Relaxed structures: P4mm BaTiO3(100) on Fm-3m CaS(100)

1 cell of BaTiO3(100) on 1 of CaS(100), with [001] along [011]; the film is strained by +1.1% and −0.5% in the plane and +0.1% along its normal. The learned potential PET-MAD placed the film on the substrate, for up to three pairs of terminations. DFT then relaxed up to 6 Å on each side of the interface, with the rest of the substrate held and the rest of the film rigid, and the same atoms of each slab alone.

The strained slab of P4mm BaTiO3(100) alone (5 Ba, 15 O and 5 Ti atoms), relaxed in r2SCAN+rVV10:
25
Lattice="4.0193 0 0 0 4.0193 0 0 0 32" pbc="T T F"
O 1.977 0.094 7.095
O 3.929 2.046 7.095
Ti 2.125 1.898 7.208
Ba 0.049 3.973 8.994
O 2.005 2.018 9.079
O 2.016 0.043 11.068
Ti 2.127 1.895 11.082
O 3.98 2.008 11.068
O 2.006 2.014 13.045
Ba 0.06 3.964 13.044
O 2.013 0.045 15.035
Ti 2.125 1.892 15.034
O 3.98 2.026 15.034
O 2.006 2.014 17.024
Ba 0.06 3.964 17.024
O 2.013 0.045 19.014
Ti 2.125 1.892 19.014
O 3.98 2.026 19.014
O 2.009 2.013 20.983
Ba 0.056 3.966 20.977
O 2.025 0.015 23.011
Ti 2.093 1.924 23.024
O 4.007 1.996 23.011
O 2.007 2.014 24.914
Ba 0.057 3.963 24.866

The interface (5 Ba, 7 Ca, 15 O, 7 S and 5 Ti atoms), relaxed in r2SCAN+rVV10:
39
Lattice="4.0193 0 0 0 4.0193 0 0 0 51.2" pbc="T T F"
S 2.013 2.008 6.752
Ca 0.003 4.017 6.833
Ca 2.012 2.009 9.592
S 0.001 4.019 9.627
Ca 0 0 12.45
S 2.01 2.01 12.45
S 0 0 15.291
Ca 2.01 2.01 15.291
Ca 0 0 18.134
S 2.01 2.01 18.134
Ca 2.009 2.01 20.942
S 4.019 0 20.992
S 2.008 2.01 23.725
Ca 0 4.019 23.894
O 4.007 0.012 26.568
Ba 2.034 1.985 26.73
Ti 0.066 3.952 28.524
O 1.969 0.005 28.559
O 4.015 2.051 28.56
O 3.996 0.023 30.548
Ba 2.038 1.98 30.565
O 1.947 0.037 32.527
O 3.999 2.076 32.528
Ti 0.092 3.922 32.527
O 3.993 0.026 34.517
Ba 2.046 1.975 34.516
O 1.947 0.037 36.507
O 3.999 2.076 36.507
Ti 0.092 3.922 36.506
O 3.993 0.026 38.496
Ba 2.046 1.975 38.496
O 1.943 0.024 40.473
O 3.998 2.081 40.473
Ti 0.093 3.922 40.456
O 3.992 0.029 42.458
Ba 2.04 1.979 42.541
Ti 0.093 3.925 44.335
O 1.896 0.055 44.454
O 3.966 2.126 44.456

The strained slab of P4mm BaTiO3(100) alone (5 Ba, 15 O and 5 Ti atoms), relaxed in r2SCAN+rVV10:
25
Lattice="4.0193 0 0 0 4.0193 0 0 0 32" pbc="T T F"
O 3.994 0.026 7.081
Ba 2.035 1.982 7.132
O 1.974 0.009 8.991
O 4.011 2.046 8.991
Ti 0.055 3.963 8.975
O 3.994 0.026 11.009
Ba 2.035 1.984 11.024
O 1.944 0.04 12.986
O 3.996 2.08 12.987
Ti 0.088 3.926 12.986
O 3.989 0.029 14.976
Ba 2.043 1.979 14.976
O 1.944 0.04 16.965
O 3.996 2.08 16.966
Ti 0.088 3.926 16.965
O 3.989 0.029 18.955
Ba 2.043 1.979 18.955
O 1.94 0.028 20.932
O 3.994 2.084 20.932
Ti 0.09 3.926 20.915
O 3.989 0.032 22.917
Ba 2.037 1.983 23.001
Ti 0.09 3.929 24.794
O 1.892 0.059 24.913
O 3.962 2.13 24.915
